Relaxed structures from a DFT study of these cases:
- dichlorobis(cyclopentadienyl)hafnium adsorbed on a full inhibitor layer of bis(dimethylamino)dimethylsilane (bound by SiMe2(NMe2)2 → SiC4H12N* + C2H6N*; 1.3 per nm²) on bare W(110)
- the reaction HfCp2Cl2 → Hf(C5H5)2Cl* + Cl* (HfCp2Cl2 = dichlorobis(cyclopentadienyl)hafnium) at a full inhibitor layer of bis(dimethylamino)dimethylsilane (bound by SiMe2(NMe2)2 → SiC4H12N* + C2H6N*; 1.3 per nm²) on bare W(110)
- the reaction HfCp2Cl2 → C10H9Cl2Hf* + H* (by C-H scission; HfCp2Cl2 = dichlorobis(cyclopentadienyl)hafnium) at a full inhibitor layer of bis(dimethylamino)dimethylsilane (bound by SiMe2(NMe2)2 → SiC4H12N* + C2H6N*; 1.3 per nm²) on bare W(110)
- the reaction [C2H6N]* + HfCp2Cl2 → Cl* + [C2H6N]Hf(C5H5)2Cl (HfCp2Cl2 = dichlorobis(cyclopentadienyl)hafnium) at a full inhibitor layer of bis(dimethylamino)dimethylsilane (bound by SiMe2(NMe2)2 → SiC4H12N* + C2H6N*; 1.3 per nm²) on bare W(110)
- dichlorobis(cyclopentadienyl)hafnium adsorbed on a full inhibitor layer of bis(dimethylamino)dimethylsilane (bound by SiMe2(NMe2)2 → SiC4H12N* + C2H6N*; 1.3 per nm²), less one molecule per cell, on bare W(110)

They can include metastable forms and reference structures, such as a clean host or a free molecule. Learned potentials proposed many of the starting structures, and made any amorphous part.

A slab (C16Cl2H28HfN2SiW84), relaxed in r2SCAN+rVV10 with the first 42 atoms held:
134
Lattice="12.9382 0 0 -5.9863 11.47 0 0 0 27.5" pbc="T T F"
W 3.862 0.273 6
W 11.586 0.819 6
W 6.373 1.365 6
W 1.159 1.912 6
W 8.883 2.458 6
W 3.669 3.004 6
W -1.545 3.55 6
W 6.179 4.096 6
W 0.965 4.643 6
W 8.69 5.189 6
W 3.476 5.735 6
W -1.738 6.281 6
W 5.986 6.827 6
W 0.772 7.374 6
W 8.497 7.92 6
W 3.283 8.466 6
W -1.931 9.012 6
W 5.793 9.558 6
W 0.579 10.104 6
W -4.635 10.651 6
W 3.09 11.197 6
W 0 0 8.235
W 7.724 0.546 8.235
W 2.51 1.092 8.235
W 10.235 1.639 8.235
W 5.021 2.185 8.235
W -0.193 2.731 8.235
W 7.531 3.277 8.235
W 2.317 3.823 8.235
W 10.042 4.37 8.235
W 4.828 4.916 8.235
W -0.386 5.462 8.235
W 7.338 6.008 8.235
W 2.124 6.554 8.235
W -3.09 7.101 8.235
W 4.635 7.647 8.235
W -0.579 8.193 8.235
W 7.145 8.739 8.235
W 1.931 9.285 8.235
W -3.283 9.832 8.235
W 4.441 10.378 8.235
W -0.772 10.924 8.235
W -1.737 6.289 10.445
W 3.858 0.27 10.471
W 11.572 0.8 10.47
W 6.38 1.374 10.483
W 1.165 1.924 10.474
W 8.879 2.441 10.474
W 3.669 3 10.458
W -1.533 3.568 10.473
W 6.188 4.109 10.481
W 0.978 4.652 10.488
W 8.686 5.183 10.48
W 3.469 5.724 10.477
W 5.992 6.841 10.459
W 0.771 7.372 10.474
W 8.489 7.913 10.482
W 3.291 8.471 10.477
W -1.926 9.012 10.47
W 5.79 9.559 10.472
W 0.58 10.124 10.466
W -4.638 10.647 10.469
W 3.083 11.19 10.492
W 2.531 1.061 12.609
W 10.243 1.658 12.592
W 5.004 2.191 12.613
W -0.183 2.678 12.618
W 10.057 4.381 12.586
W 4.821 4.917 12.559
W -3.075 7.101 12.611
W 4.662 7.651 12.597
W -0.59 8.227 12.599
W 7.153 8.72 12.639
W 1.921 9.299 12.647
W -3.294 9.811 12.643
W -0.778 10.932 12.619
W -5.953 11.464 12.61
W 7.487 3.304 12.7
W 7.378 6.008 12.73
W 2.122 6.572 12.714
W 7.716 0.591 12.754
W 2.334 3.811 12.764
W -0.413 5.496 12.756
W 4.469 10.393 12.794
N 7.486 4.634 14.468
C 0.52 3.772 14.563
H 7.558 1.483 14.728
C 2.244 5.408 14.734
C 0.934 6.112 14.725
H 2.732 3.186 14.795
H 9.629 4.621 14.765
C -0.145 5.102 14.844
H -0.02 2.842 14.881
H 5.39 4.577 14.877
Si 2.524 10.431 14.862
C 1.969 3.964 15.016
N 4.365 10.53 15.057
H 10.483 1.178 15.217
H 3.087 5.86 15.245
C 8.68 4.658 15.33
H 0.815 7.046 15.256
C 7.785 0.637 15.431
C 6.351 4.594 15.409
H 4.546 8.44 15.369
H 11.98 0.302 15.545
H -0.95 5.217 15.559
H 6.034 9.366 15.606
C 10.892 0.274 15.681
H 1.816 0.762 15.774
C 4.952 9.374 15.764
H 6.834 0.418 15.921
H 8.728 5.58 15.923
H 6.387 3.686 16.028
H 8.688 3.794 16.006
H 8.474 1.093 16.148
H 6.366 5.474 16.065
H 2.332 8.31 16.239
H 0.847 9.27 16.249
C 1.938 9.325 16.282
H 3.85 2.321 16.57
C 1.894 1.266 16.733
H 10.66 0.3 16.754
H 4.736 9.431 16.839
Hf 0.965 3.569 16.991
C 2.969 2.093 17.153
H 2.225 9.765 17.244
Cl -1.415 3.297 17.313
H 0.014 0.688 17.772
C 0.955 1.214 17.786
Cl 1.45 5.577 18.126
C 2.682 2.564 18.452
C 1.425 2.032 18.84
H 3.29 3.237 19.034
H 0.911 2.228 19.769
